Relaxed point defects in Mg8ZnN6 (P63/mcm)

Each is one defect in a periodic cell, named by the atoms that it adds and removes. Nearby atoms may have rearranged, and its site needn't be the most stable one. Unless it was free, the lattice is the bulk crystal's, which may come from another functional.

One N vacancy (Mg48N35Zn6, charge +3), loosely relaxed in r2SCAN:
89
Lattice="8.9121 5.1454 0 0 10.2908 0 0 0 12.1677" pbc="T T T"
N 2.95 1.723 0
N 2.981 5.147 -0.001
N 2.971 8.574 0.007
N 5.934 10.299 0.001
N 8.909 11.985 0.002
Mg 4.944 5.151 0.985
Mg 4.952 12.006 0.984
Mg 7.927 13.731 0.985
Mg 2.374 3.46 1.083
Mg 7.751 6.506 1.085
Mg 2.029 6.87 1.056
Mg 4.921 8.61 1.054
Mg 1.966 10.241 1.059
Mg 7.702 10.617 1.084
N 4.941 5.15 3.047
N 4.954 11.999 3.047
N 7.931 13.733 3.047
Mg 0.002 3.431 3.077
N 2.001 3.444 3.05
Mg 5.942 3.431 3.089
Zn 2.982 5.17 3.132
N 7.924 6.844 3.052
N 1.999 6.851 3.094
N 4.952 8.602 3.092
Zn 0.017 10.269 3.13
N 1.963 10.278 3.096
Zn 5.914 10.29 3.129
N 7.902 10.301 3.052
Mg 0.026 6.873 3.154
Mg 5.917 6.878 3.167
Mg 2.971 8.573 3.173
Mg 2.967 11.974 3.158
Mg 1.98 3.458 5.136
Mg 4.929 5.14 5.129
Mg 7.949 6.845 5.136
Mg 7.898 10.281 5.14
Mg 4.973 11.988 5.129
Mg 7.926 13.746 5.129
Mg 1.996 6.832 5.155
Mg 4.967 8.602 5.153
Mg 1.953 10.291 5.155
N 2.97 1.716 6.082
N 0.001 3.427 6.083
N 5.941 3.429 6.076
N 2.97 5.141 6.083
N 0.001 6.857 6.085
N 5.945 6.862 6.08
N 2.971 8.574 6.088
N 0.002 10.29 6.082
N 5.942 10.285 6.084
Mg 0.969 1.694 7.029
Mg 3.946 3.452 7.013
Mg 1.014 5.128 7.029
Mg 6.963 5.142 7.01
Mg 3.939 6.841 7.036
Mg 0.985 8.598 7.038
Mg 6.933 8.599 7.032
Mg 3.982 10.279 7.039
Mg 6.914 11.975 7.01
Mg 2.995 1.73 9.01
Zn 2.997 5.139 9.034
Mg 5.945 6.829 9.011
Zn 5.929 10.311 9.038
Mg 8.884 12.015 9.007
Mg 5.942 13.719 8.988
Zn 8.896 15.41 9.034
N 0.988 1.687 9.116
N 3.961 3.447 9.072
N 1.007 5.148 9.115
N 6.95 5.13 9.071
N 3.956 6.843 9.118
N 0.98 8.577 9.12
Mg 2.968 8.572 9.073
N 6.913 8.584 9.118
Mg 8.911 8.572 9.09
N 3.97 10.287 9.121
N 6.909 11.989 9.069
Mg 1.161 1.357 11.083
Mg 3.996 3.464 11.109
Mg 6.946 5.095 11.108
Mg 1.211 5.47 11.082
Mg 6.538 8.601 11.087
Mg 6.884 12.016 11.106
Mg 3.958 6.848 11.181
Mg 0.983 8.574 11.181
Mg 3.969 10.285 11.184
N 5.959 6.868 12.165
N 0.003 10.279 12.166
N 5.943 13.72 12.159

One N vacancy (Mg48N35Zn6, charge -1), relaxed in r2SCAN:
89
Lattice="8.9121 5.1454 0 0 10.2908 0 0 0 12.1677" pbc="T T T"
N 5.939 3.432 0.032
N 2.973 5.147 0.011
N 5.936 6.857 0.023
N 5.939 10.291 0.01
N 8.91 12.005 0.012
Mg 1.976 10.27 0.748
Mg 2.009 3.424 0.957
Mg 4.931 5.147 0.98
Mg 7.978 6.781 0.975
Mg 2.013 6.889 0.957
Mg 4.89 8.611 0.966
Mg 7.895 10.287 0.97
Mg 4.899 11.97 0.974
Mg 7.986 13.809 0.99
Mg 0.002 3.41 3.05
N 2.003 3.412 3.03
Zn 2.969 5.149 3.037
N 4.943 5.147 3.043
N 7.989 6.782 3.034
Mg 0.002 6.878 3.034
N 2.003 6.885 3.035
Mg 5.968 6.87 3.035
N 4.895 8.592 3.047
Mg 2.851 8.734 3.043
Zn 5.926 10.285 3.042
N 7.905 10.292 3.042
Mg 2.845 11.849 3.028
Mg 5.961 13.712 3.042
Zn 0.369 10.294 3.114
N 4.895 11.982 3.055
N 7.988 13.8 3.051
Mg 2.006 3.41 5.109
Mg 4.926 5.15 5.106
Mg 7.988 6.773 5.105
Mg 2.001 6.871 5.108
Mg 4.921 8.598 5.115
Mg 7.892 10.296 5.115
Mg 4.915 11.984 5.122
Mg 7.979 13.801 5.119
Mg 1.905 10.314 5.348
N 5.933 3.432 6.072
N 2.967 5.145 6.068
N 5.939 6.859 6.062
N 8.909 8.574 6.071
N 5.939 10.29 6.082
N 8.91 12.005 6.084
N 2.974 1.731 6.203
N 2.966 8.571 6.158
N 8.873 5.146 6.265
Mg 1.02 5.137 7.038
Mg 6.917 8.579 7.035
Mg 6.911 11.995 7.037
Mg 0.943 1.743 7.107
Mg 3.948 3.467 7.067
Mg 6.921 5.144 7.077
Mg 3.941 6.835 7.057
Mg 0.958 8.555 7.102
Mg 4.013 10.279 7.086
N 0.967 1.721 9.132
Mg 2.967 1.72 9.128
Mg 5.937 3.427 9.126
N 3.956 3.452 9.125
N 1.001 5.143 9.126
Zn 2.965 5.144 9.117
N 6.92 5.143 9.135
Zn 8.901 5.145 9.102
N 3.954 6.833 9.112
Mg 5.936 6.861 9.122
N 0.967 8.565 9.126
N 6.915 8.585 9.127
N 3.982 10.288 9.116
Zn 5.948 10.289 9.118
N 6.916 11.991 9.129
Mg 8.897 11.99 9.123
Mg 2.966 8.568 9.188
Mg 8.895 8.59 9.153
Mg 4.041 10.298 11.147
Mg 0.952 1.718 11.16
Mg 3.955 3.467 11.185
Mg 1.025 5.149 11.212
Mg 6.939 5.142 11.19
Mg 3.957 6.809 11.175
Mg 0.934 8.557 11.153
Mg 6.904 8.58 11.222
Mg 6.91 12 11.226
N 2.976 1.734 12.026
N 8.899 5.143 12.047
N 2.979 8.553 11.974
N 8.911 8.578 12.162

One N vacancy (Mg48N35Zn6, charge +2, atomic moments summing to 0.3 μB), relaxed in r2SCAN:
89
Lattice="8.9121 5.1454 0 0 10.2908 0 0 0 12.1677" pbc="T T T"
N 2.964 1.716 -0.001
N 2.983 5.15 -0.001
N -0.001 6.85 -0.001
N 2.971 8.575 0.006
N 0.001 10.275 -0.001
N 5.929 10.297 -0.001
Mg 2.263 3.456 1.042
Mg 4.942 5.147 0.982
Mg 7.806 6.604 1.043
Mg 2.02 6.865 1.034
Mg 4.928 8.606 1.034
Mg 1.965 10.254 1.035
Mg 7.757 10.522 1.042
Mg 4.956 11.997 0.98
Mg 7.927 13.731 0.98
Mg 0.001 3.431 3.044
N 1.999 3.442 3.044
N 4.94 5.149 3.046
N 7.924 6.845 3.045
N 7.905 10.302 3.045
N 4.957 11.998 3.046
N 7.93 13.734 3.046
Mg 5.942 3.431 3.066
Zn 2.98 5.16 3.103
N 1.998 6.849 3.079
Mg 0.02 6.871 3.126
Mg 5.924 6.872 3.13
N 4.955 8.599 3.08
Zn 0.009 10.277 3.103
N 1.962 10.284 3.08
Zn 5.924 10.292 3.102
Mg 2.971 11.983 3.127
Mg 2.971 8.575 3.158
Mg 1.983 3.455 5.124
Mg 4.927 5.141 5.125
Mg 1.995 6.833 5.143
Mg 7.945 6.847 5.123
Mg 4.968 8.603 5.144
Mg 1.951 10.292 5.144
Mg 7.9 10.281 5.123
Mg 4.97 11.987 5.124
Mg 7.931 13.747 5.125
N 0.001 0.004 6.084
N 2.968 1.716 6.083
N -0.001 3.428 6.084
N 2.965 5.141 6.083
N 0 6.854 6.084
N 5.946 6.862 6.081
N 2.97 8.574 6.087
N 5.946 10.286 6.084
N 5.941 13.72 6.081
Mg 0.971 1.697 7.043
Mg 3.943 3.453 7.023
Mg 1.012 5.13 7.043
Mg 6.962 5.144 7.022
Mg 3.944 6.837 7.041
Mg 0.98 8.596 7.041
Mg 6.928 8.597 7.044
Mg 3.986 10.282 7.041
Mg 6.917 11.975 7.022
Mg 5.943 6.836 9.042
Mg 2.99 12.014 9.041
Mg 8.892 12.013 9.038
Mg 5.941 13.719 9.007
N 0.99 1.69 9.122
Mg -0.001 3.426 9.123
N 3.957 3.446 9.086
N 1.005 5.148 9.121
Zn 2.987 5.142 9.063
N 6.951 5.133 9.086
N 3.954 6.844 9.12
N 0.983 8.579 9.12
Mg 2.97 8.572 9.098
N 6.914 8.582 9.122
N 3.972 10.286 9.12
Zn 5.932 10.302 9.064
N 6.913 11.988 9.087
Zn 8.904 15.417 9.064
Mg 1.107 1.454 11.125
Mg 3.985 3.459 11.132
Mg 6.948 5.106 11.132
Mg 1.153 5.37 11.123
Mg 6.65 8.601 11.125
Mg 6.892 12.008 11.132
Mg 3.954 6.848 11.185
Mg 0.984 8.58 11.185
Mg 3.971 10.288 11.186
N 5.941 3.429 12.16
N 5.949 6.864 12.165

One Mg vacancy (Mg47N36Zn6, charge -1, atomic moments summing to 0.8 μB), relaxed in r2SCAN:
89
Lattice="8.9121 5.1454 0 0 10.2908 0 0 0 12.1677" pbc="T T T"
N 0.003 3.443 0.027
N 0.005 6.851 0.016
N 5.965 10.293 0.001
N 3.055 1.836 0.062
N 3.058 8.448 0.079
Mg 2.01 3.511 0.916
Mg 2.005 6.778 0.916
Mg 7.904 6.802 0.922
Mg 5.039 8.55 0.921
Mg 7.901 10.3 0.948
Mg 5.026 12.031 0.917
Mg 7.92 13.793 0.928
Mg 4.937 5.151 0.963
Mg 2.92 8.695 2.567
Mg 2.888 11.873 2.572
Zn 0.075 10.332 2.936
Mg 0.002 3.424 2.968
N 2.003 3.402 2.996
N 4.925 5.147 3.037
N 7.919 6.833 3.016
Mg 0.007 6.883 2.989
N 2.005 6.881 2.998
N 4.923 8.605 2.997
Zn 5.929 10.296 3
N 7.904 10.302 3.025
N 4.908 11.976 2.997
N 7.935 13.776 3.021
Mg 5.924 3.421 3.095
Zn 2.959 5.148 3.057
Mg 5.924 6.877 3.113
N 1.93 10.263 3.263
Mg 2.012 3.365 5.077
Mg 4.912 5.143 5.118
Mg 7.971 6.829 5.109
Mg 2.018 6.927 5.083
Mg 4.864 8.633 5.08
Mg 7.894 10.291 5.091
Mg 4.864 11.955 5.083
Mg 7.972 13.769 5.111
Mg 1.996 10.28 5.242
N 5.93 3.424 6.026
N 2.968 5.143 6.044
N 0.002 6.873 6.046
N 5.931 6.863 6.022
N 0 3.418 6.058
N 8.906 5.145 6.133
N 5.919 10.292 6.059
N 2.972 8.578 6.215
N 2.971 11.997 6.197
Mg 1.017 5.143 7.023
Mg 6.956 5.148 7.041
Mg 6.905 8.602 7.032
Mg 6.911 11.974 7.03
Mg 0.967 1.679 7.124
Mg 3.936 3.448 7.056
Mg 3.946 6.834 7.056
Mg 0.959 8.598 7.127
Mg 4.017 10.291 7.143
N 3.963 3.448 9.118
N 1.001 5.143 9.114
Zn 2.97 5.144 9.127
N 6.929 5.142 9.089
N 3.963 6.834 9.119
Mg 5.947 6.866 9.139
Mg 2.981 8.567 9.138
N 6.935 8.59 9.115
N 6.935 11.986 9.116
Mg 5.946 13.714 9.115
N 1 1.683 9.212
Mg 0.02 3.405 9.192
Zn 8.9 5.145 9.23
Mg 0.019 6.882 9.209
N 0.998 8.601 9.212
N 3.971 10.286 9.233
Zn 5.927 10.29 9.216
Mg 2.982 12.01 9.164
Mg 3.967 3.464 11.193
Mg 1.015 5.137 11.183
Mg 6.921 5.141 11.16
Mg 3.961 6.828 11.194
Mg 6.941 8.593 11.189
Mg 6.936 11.994 11.193
Mg 1.078 1.557 11.363
Mg 1.081 8.73 11.36
Mg 3.84 10.282 11.375
N 5.951 3.439 12.14
N 2.98 5.144 12.134
N 8.769 5.149 12.097
N 5.949 6.852 12.12

One Zn vacancy (Mg48N36Zn5, charge -1, atomic moments summing to 0.7 μB), relaxed in r2SCAN:
89
Lattice="8.9121 5.1454 0 0 10.2908 0 0 0 12.1677" pbc="T T T"
N 5.938 3.44 0.002
N 0.009 6.864 0.005
N 5.942 10.293 0.002
Mg 1.988 3.45 0.964
Mg 4.926 5.159 0.963
Mg 2.003 6.846 0.964
Mg 7.981 6.767 1.047
Mg 4.964 8.601 0.971
Mg 1.867 10.297 1.045
Mg 7.895 10.287 0.967
Mg 4.96 11.983 0.967
Mg 7.971 13.813 1.02
Mg 2.965 1.717 3.038
N 1.988 3.453 3.042
Mg 5.904 3.465 3.043
Zn 2.967 5.141 3.042
N 4.92 5.173 3.041
Mg 0.043 6.845 3.041
N 2.013 6.847 3.042
Mg 5.944 6.878 3.041
N 7.883 6.911 3.039
Mg 2.984 8.58 3.046
N 4.961 8.598 3.042
Mg 8.905 8.569 3.041
N 2.049 10.283 3.04
Zn 5.94 10.287 3.042
N 7.907 10.311 3.041
N 4.973 12.003 3.042
N 7.874 13.641 3.046
Mg 7.976 6.765 5.03
Mg 1.869 10.292 5.035
Mg 1.99 3.452 5.119
Mg 4.927 5.164 5.12
Mg 2.003 6.848 5.12
Mg 4.966 8.599 5.113
Mg 7.895 10.285 5.115
Mg 4.959 11.981 5.116
Mg 7.976 13.816 5.072
N 0 0.003 6.12
N 2.964 1.724 6.089
N 0.009 3.429 6.091
N 5.935 3.44 6.076
N 2.97 5.148 6.087
N 0.009 6.86 6.08
N 5.934 6.854 6.102
N 2.967 8.567 6.098
N 5.942 10.292 6.082
Mg 3.945 3.452 7.048
Mg 1.016 5.141 7.049
Mg 0.977 8.602 7.049
Mg 6.931 8.57 7.036
Mg 3.956 10.287 7.036
Mg 6.929 12.004 7.035
Mg 0.975 1.691 7.054
Mg 6.96 5.147 7.05
Mg 3.946 6.837 7.056
N 0.982 1.7 9.13
Mg 2.97 1.717 9.122
Mg 0.001 3.431 9.126
N 3.953 3.443 9.124
Mg 5.94 3.431 9.126
N 1.005 5.145 9.125
Zn 2.97 5.145 9.125
N 6.943 5.142 9.125
N 3.95 6.843 9.126
Mg 0 6.86 9.125
Mg 5.939 6.859 9.125
N 0.982 8.584 9.123
Mg 2.97 8.574 9.13
N 6.925 8.583 9.126
Zn -0.001 10.289 9.126
N 3.971 10.289 9.126
Zn 5.94 10.288 9.126
N 6.924 11.993 9.125
Mg 0.973 1.685 11.205
Mg 3.947 3.454 11.2
Mg 1.017 5.147 11.201
Mg 6.958 5.151 11.199
Mg 3.947 6.836 11.198
Mg 0.979 8.601 11.198
Mg 6.929 8.568 11.216
Mg 3.956 10.285 11.216
Mg 6.93 12.001 11.215
N 8.908 15.43 12.132
N 2.967 1.726 12.157
N 0.01 3.434 12.154
N 2.97 5.146 12.165
N 5.933 6.853 12.156
N 2.965 8.566 12.156

One interstitial N atom (Mg48N37Zn6, charge +1, atomic moments summing to 1.4 μB), loosely relaxed in r2SCAN:
91
Lattice="8.9121 5.1454 0 0 10.2908 0 0 0 12.1677" pbc="T T T"
N 0.018 3.406 0.03
N 2.98 5.131 0.01
N 2.977 8.565 0.016
N 0.003 10.267 0.008
N 5.957 10.271 0.009
N 5.946 13.696 0.025
N 3.003 11.931 0.673
Mg 1.921 3.605 1.044
Mg 4.944 5.161 1.029
Mg 1.997 6.828 0.988
Mg 7.909 6.807 1.029
Mg 5 8.557 1.028
Mg 7.917 10.28 0.984
Mg 7.941 13.718 0.99
Mg 1.844 10.085 1.065
Mg 5.193 11.957 1.063
Mg 2.984 11.982 2.936
N 1.992 3.441 3.07
Zn 2.985 5.141 3.107
N 4.945 5.138 3.085
Mg 0.01 6.846 3.095
N 1.997 6.836 3.058
N 7.933 6.831 3.085
Mg 2.994 8.55 3.114
N 4.976 8.576 3.084
Mg 8.91 8.553 3.083
N 1.965 10.255 3.084
Zn 5.961 10.266 3.112
N 7.923 10.276 3.054
N 4.992 11.982 3.083
Mg 5.953 13.722 3.12
N 7.939 13.72 3.06
Zn 8.907 15.424 3.122
Mg 5.95 6.846 3.178
Mg 2.013 3.409 5.123
Mg 2.007 6.818 5.135
Mg 1.982 10.294 5.129
Mg 7.911 10.265 5.131
Mg 4.949 11.966 5.13
Mg 7.943 13.727 5.137
Mg 4.929 5.113 5.154
Mg 7.968 6.829 5.154
Mg 4.962 8.6 5.154
N 0.01 3.408 6.119
N 2.983 5.121 6.092
N 0.011 6.84 6.079
N 5.95 6.843 6.069
N 2.983 8.558 6.108
N 0.016 10.273 6.093
N 5.948 10.271 6.095
N 2.981 11.986 6.09
N 5.949 13.701 6.114
Mg 1.035 5.126 7.028
Mg 0.986 8.579 7.033
Mg 6.929 11.948 7.031
Mg 1.024 1.66 7.06
Mg 3.928 3.404 7.06
Mg 6.969 5.149 7.051
Mg 3.974 6.812 7.057
Mg 6.904 8.566 7.057
Mg 3.985 10.307 7.068
Mg 0.006 3.423 9.017
Mg 2.973 8.55 9.043
Mg 5.964 13.693 9.01
N 0.971 1.68 9.108
N 3.974 3.443 9.105
N 1.016 5.125 9.097
Zn 2.974 5.141 9.077
N 6.957 5.118 9.129
Mg 0.011 6.836 9.066
N 3.966 6.83 9.135
N 0.991 8.559 9.101
N 6.934 8.563 9.135
Zn 0.008 10.253 9.078
N 3.99 10.259 9.121
Zn 5.961 10.268 9.088
N 6.937 11.964 9.099
Mg 5.955 6.836 9.165
Mg 2.978 11.995 9.27
Mg 0.757 1.676 11.127
Mg 4.079 3.634 11.122
Mg 4.097 10.095 11.144
Mg 1.016 5.134 11.152
Mg 6.961 5.098 11.198
Mg 3.945 6.831 11.205
Mg 0.975 8.56 11.156
Mg 6.948 8.58 11.204
Mg 6.945 11.966 11.154
N 2.958 1.754 11.518
N 0.011 6.84 12.161
N 5.953 6.839 12.161

One interstitial N atom (Mg48N37Zn6, charge +3), loosely relaxed in r2SCAN:
91
Lattice="8.9121 5.1454 0 0 10.2908 0 0 0 12.1677" pbc="T T T"
N 0.004 10.286 0.011
N 2.968 1.713 0.165
N 0.007 6.862 0.167
N 5.94 6.88 0.244
Mg 4.866 8.666 0.639
Mg 8.118 6.901 0.941
Mg 7.921 10.181 0.922
Mg 5.016 12.066 0.91
Mg 1.905 3.527 0.953
Mg 4.866 4.994 0.95
Mg 2.111 6.898 0.958
Mg 1.961 10.163 0.956
Mg 7.841 13.789 0.959
Mg 6.041 6.717 2.588
N 4.503 9.405 2.576
Mg 2.928 1.741 2.75
Mg 0.045 6.87 2.741
N 1.982 3.453 3.036
Zn 2.961 5.13 3.029
Zn 8.854 5.112 3.033
N 4.912 5.192 3.032
N 2.011 6.837 3.043
N 7.954 6.859 3.031
N 7.974 10.27 3.028
Zn 6.276 10.921 3.047
N 4.892 12.113 3.041
N 7.916 13.703 3.04
N 1.925 10.338 3.051
N 4.908 8.45 3.182
Mg 0.024 3.414 3.297
Mg 5.939 3.521 3.327
Mg 2.661 8.585 3.572
Mg 2.08 3.417 5.119
Mg 4.894 5.286 5.114
Mg 1.856 6.665 5.129
Mg 7.826 6.79 5.118
Mg 7.923 10.363 5.147
Mg 1.884 10.529 5.146
Mg 4.83 11.989 5.145
Mg 8.016 13.682 5.119
Mg 5.056 8.526 5.328
N 2.956 8.589 5.808
N 5.924 3.447 5.906
N 8.901 8.578 5.931
N 5.922 10.295 6.039
N 2.954 5.137 6.091
N 8.89 5.156 6.069
N 2.95 1.743 6.242
N 5.925 6.866 6.25
N 8.904 11.992 6.222
Mg 1.051 8.654 7.022
Mg 3.957 10.24 7.044
Mg 6.818 12.027 7.042
Mg 0.836 1.757 7.073
Mg 4.027 3.536 7.056
Mg 1.014 5.025 7.084
Mg 6.955 5.04 7.055
Mg 3.807 6.842 7.071
Mg 7.037 8.659 7.079
Mg 2.952 1.735 8.846
Mg 5.931 6.868 8.869
Mg 8.906 12.008 8.864
N 0.972 1.697 9.123
N 3.949 3.448 9.112
Zn 2.957 5.135 9.113
N 0.999 5.153 9.133
N 6.939 5.157 9.134
N 3.941 6.844 9.112
N 0.985 8.591 9.093
N 6.933 8.588 9.122
N 3.964 10.308 9.09
Zn 5.934 10.284 9.124
N 6.915 11.992 9.109
Zn 8.904 15.426 9.114
Mg 0.015 3.432 9.369
Mg 5.936 3.432 9.353
Mg 2.973 8.583 9.379
Mg 3.958 10.474 11.129
Mg 1.077 1.619 11.179
Mg 3.84 3.416 11.166
Mg 6.965 5.233 11.207
Mg 1.033 5.262 11.188
Mg 3.997 6.716 11.152
Mg 0.87 8.551 11.174
Mg 6.906 8.556 11.167
Mg 7.01 11.939 11.176
N 2.963 8.574 11.94
N 0.018 3.433 12.009
N 5.931 3.438 12.02
N 5.951 10.307 12.115
N 2.965 5.142 12.16

One interstitial N atom (Mg48N37Zn6, charge -3), loosely relaxed in r2SCAN:
91
Lattice="8.9121 5.1454 0 0 10.2908 0 0 0 12.1677" pbc="T T T"
N 3.013 5.143 0
N 8.843 5.146 0.004
N 5.942 6.86 0.041
N 8.89 8.558 0.037
N 8.893 12.019 0.047
N 5.944 13.719 0.05
Mg 2.057 3.376 0.83
Mg 2.055 6.913 0.832
Mg 7.919 10.288 0.926
Mg 4.922 5.148 0.993
Mg 7.888 6.831 0.986
Mg 5.013 8.812 1.038
Mg 1.792 10.296 1.05
Mg 7.891 13.759 0.987
Mg 5.032 11.77 1.051
N 3.713 10.3 1.36
N 2.098 3.34 2.925
Mg 0.082 3.408 2.912
Zn 2.933 5.15 2.934
Mg 0.079 6.883 2.906
N 2.093 6.961 2.924
Mg 3.097 8.846 2.868
Mg 3.103 11.74 2.871
N 7.998 10.292 3.012
Mg 5.934 3.445 3.055
N 4.931 5.151 3.067
Mg 5.934 6.853 3.056
N 7.906 6.887 3.055
Zn 5.979 10.289 3.146
N 7.908 13.702 3.057
Zn 8.783 5.148 3.165
N 5.07 8.562 3.209
N 1.747 10.298 3.246
N 5.077 12.024 3.208
Mg 2.072 3.373 5.005
Mg 2.067 6.921 5.004
Mg 4.916 5.147 5.139
Mg 7.946 6.888 5.135
Mg 7.957 10.293 5.072
Mg 7.946 13.695 5.135
Mg 4.952 8.602 5.19
Mg 1.943 10.293 5.188
Mg 4.958 11.983 5.19
N 2.977 5.145 6.027
N 0.03 3.441 6.073
N 8.896 5.144 6.143
N 0.032 6.85 6.078
N 2.973 8.579 6.117
N 5.962 10.29 6.115
N 2.977 12.002 6.116
N 5.951 6.861 6.177
N 5.952 13.719 6.182
Mg 1.073 5.141 6.987
Mg 1.023 1.712 7.062
Mg 3.902 3.417 7.073
Mg 6.971 5.144 7.056
Mg 3.898 6.869 7.074
Mg 1.027 8.573 7.069
Mg 6.92 8.65 7.067
Mg 6.925 11.923 7.068
Mg 3.936 10.289 7.184
Zn 8.904 5.143 9.047
Mg 5.95 6.867 9.003
Mg 5.955 13.709 8.997
N 0.926 1.708 9.077
N 3.98 3.451 9.088
N 1.025 5.139 9.095
Zn 2.998 5.137 9.116
N 6.932 5.142 9.136
Mg 0.001 6.837 9.062
N 3.973 6.826 9.09
N 0.93 8.575 9.083
N 6.925 8.596 9.117
Mg 8.906 8.593 9.064
N 6.931 11.977 9.118
N 3.92 10.29 9.215
Zn 5.866 10.29 9.3
Mg 2.931 1.75 9.462
Mg 2.937 8.542 9.463
Mg 0.851 1.708 11.144
Mg 0.852 8.577 11.15
Mg 4.024 3.489 11.167
Mg 1.05 5.138 11.189
Mg 6.923 5.142 11.194
Mg 4.019 6.792 11.167
Mg 6.933 8.576 11.187
Mg 6.937 12.002 11.188
Mg 3.799 10.297 11.414
N 2.8 1.945 11.646
N 2.808 8.354 11.663
N 6.131 10.291 12.004

One interstitial N atom (Mg48N37Zn6, charge +2, atomic moments summing to 0.7 μB), loosely relaxed in r2SCAN:
91
Lattice="8.9121 5.1454 0 0 10.2908 0 0 0 12.1677" pbc="T T T"
N 0.007 10.294 0.005
N 2.966 1.722 0.144
N 0.002 6.867 0.157
N 5.939 6.878 0.24
Mg 4.865 8.675 0.729
Mg 1.899 3.53 0.947
Mg 4.855 4.986 0.942
Mg 8.114 6.907 0.935
Mg 7.916 10.193 0.922
Mg 5.008 12.078 0.912
Mg 2.098 6.901 0.958
Mg 1.962 10.18 0.956
Mg 7.841 13.793 0.952
Mg 6.051 6.661 2.57
N 4.601 9.347 2.701
Mg 2.928 1.755 2.765
Mg 0.028 6.874 2.761
N 1.971 3.469 3.03
Zn 2.964 5.141 3.026
N 4.91 5.155 3.025
N 1.999 6.845 3.04
N 7.953 6.856 3.029
N 1.931 10.338 3.046
N 7.944 10.282 3.027
Zn 6.197 10.825 3.027
N 4.897 12.122 3.034
N 7.92 13.718 3.036
Zn 8.873 15.407 3.026
N 4.972 8.292 3.21
Mg 0.01 3.425 3.291
Mg 5.947 3.502 3.316
Mg 2.719 8.588 3.534
Mg 2.074 3.428 5.111
Mg 4.901 5.278 5.106
Mg 1.867 6.701 5.125
Mg 7.825 6.795 5.115
Mg 7.906 10.373 5.14
Mg 1.893 10.506 5.135
Mg 4.838 11.987 5.132
Mg 8.019 13.695 5.117
Mg 5.054 8.527 5.315
N 2.952 8.589 5.827
N 5.927 3.446 5.907
N 8.897 8.583 5.926
N 5.924 10.297 6.046
N 2.955 5.147 6.081
N 8.894 5.163 6.067
N 2.951 1.743 6.213
N 8.902 11.998 6.205
N 5.927 6.867 6.255
Mg 1.045 8.658 7.037
Mg 3.961 10.242 7.047
Mg 6.819 12.032 7.048
Mg 0.851 1.76 7.073
Mg 4.018 3.531 7.055
Mg 1.011 5.037 7.079
Mg 6.953 5.049 7.06
Mg 3.817 6.844 7.08
Mg 7.034 8.662 7.09
Mg 2.955 1.734 8.864
Mg 5.934 6.869 8.871
Mg 8.904 12.016 8.886
N 0.975 1.707 9.118
N 3.945 3.449 9.104
Zn 2.957 5.144 9.112
Zn 8.904 5.148 9.113
N 0.994 5.153 9.124
N 6.936 5.155 9.132
N 3.944 6.849 9.116
N 0.983 8.593 9.099
N 6.928 8.59 9.127
N 3.962 10.305 9.092
Zn 5.936 10.295 9.118
N 6.914 12 9.106
Mg 5.933 3.44 9.338
Mg 0.007 3.437 9.365
Mg 2.969 8.585 9.362
Mg 3.834 3.419 11.149
Mg 3.97 10.45 11.133
Mg 1.074 1.627 11.167
Mg 6.96 5.239 11.198
Mg 1.024 5.262 11.176
Mg 4 6.743 11.158
Mg 0.882 8.559 11.17
Mg 6.878 8.562 11.168
Mg 6.994 11.939 11.168
N 0.007 3.438 12.013
N 5.924 3.44 12.015
N 2.97 8.579 11.978
N 5.947 10.31 12.132
N 2.957 5.148 12.151

One interstitial N atom (Mg48N37Zn6, charge -2, atomic moments summing to 0.7 μB), loosely relaxed in r2SCAN:
91
Lattice="8.9121 5.1454 0 0 10.2908 0 0 0 12.1677" pbc="T T T"
N 8.85 5.142 0.009
N 5.94 6.858 0.03
N 8.902 8.556 0.027
N 8.902 12.017 0.037
N 5.944 13.718 0.038
Mg 2.04 3.394 0.853
Mg 2.041 6.889 0.851
Mg 7.917 10.287 0.928
Mg 4.923 5.147 0.993
Mg 7.886 6.832 0.986
Mg 5.009 8.762 1.008
Mg 1.803 10.294 1.042
Mg 5.049 11.839 1.033
Mg 7.89 13.755 0.989
N 3.749 10.33 1.408
Mg 0.067 3.408 2.941
N 2.077 3.36 2.944
Mg 0.059 6.881 2.928
N 2.068 6.934 2.943
Mg 3.031 8.771 2.915
Mg 3.06 11.809 2.911
Zn 2.942 5.147 2.952
N 7.991 10.29 3.017
Mg 5.93 3.449 3.07
N 4.93 5.161 3.064
Mg 5.921 6.874 3.06
N 7.896 6.888 3.057
N 5.027 8.602 3.147
Zn 6.006 10.305 3.143
N 7.905 13.707 3.06
Zn 8.78 5.151 3.152
N 1.76 10.301 3.212
N 5.051 12.018 3.175
Mg 2.053 3.39 5.03
Mg 2.046 6.9 5.03
Mg 4.912 5.15 5.138
Mg 7.944 6.884 5.135
Mg 7.962 10.292 5.086
Mg 7.948 13.7 5.139
Mg 4.94 8.617 5.164
Mg 1.937 10.297 5.176
Mg 4.948 11.981 5.176
N 2.975 5.144 6.036
N 0.029 3.437 6.083
N 8.896 5.147 6.134
N 0.03 6.85 6.088
N 5.942 6.867 6.138
N 2.97 8.579 6.099
N 5.957 10.291 6.095
N 2.973 12.004 6.106
N 5.944 13.72 6.155
Mg 1.071 5.139 7.001
Mg 6.965 5.145 7.048
Mg 1.023 1.703 7.067
Mg 3.905 3.417 7.079
Mg 3.903 6.871 7.072
Mg 1.027 8.583 7.067
Mg 6.911 8.639 7.052
Mg 6.918 11.936 7.054
Mg 3.938 10.288 7.157
Mg 5.946 6.865 9.019
Mg 5.951 13.71 9.008
N 0.947 1.704 9.095
N 3.972 3.441 9.11
N 1.021 5.137 9.099
Zn 2.994 5.134 9.123
N 6.934 5.142 9.127
Zn 8.906 5.142 9.057
Mg 0.005 6.843 9.055
N 3.966 6.828 9.1
N 0.948 8.578 9.094
N 6.929 8.588 9.105
Mg 8.91 8.585 9.062
N 6.934 11.981 9.106
N 3.945 10.283 9.192
Zn 5.896 10.288 9.238
Mg 2.947 1.729 9.437
Mg 2.947 8.549 9.441
Mg 0.869 1.694 11.157
Mg 4.017 3.47 11.183
Mg 1.032 5.138 11.181
Mg 6.931 5.141 11.187
Mg 4.011 6.797 11.175
Mg 0.875 8.582 11.158
Mg 6.94 8.576 11.174
Mg 6.947 11.995 11.174
Mg 3.911 10.285 11.33
N 2.855 8.42 11.749
N 2.849 1.849 11.751
N 6.107 10.288 12.006
N 3.003 5.136 12.157
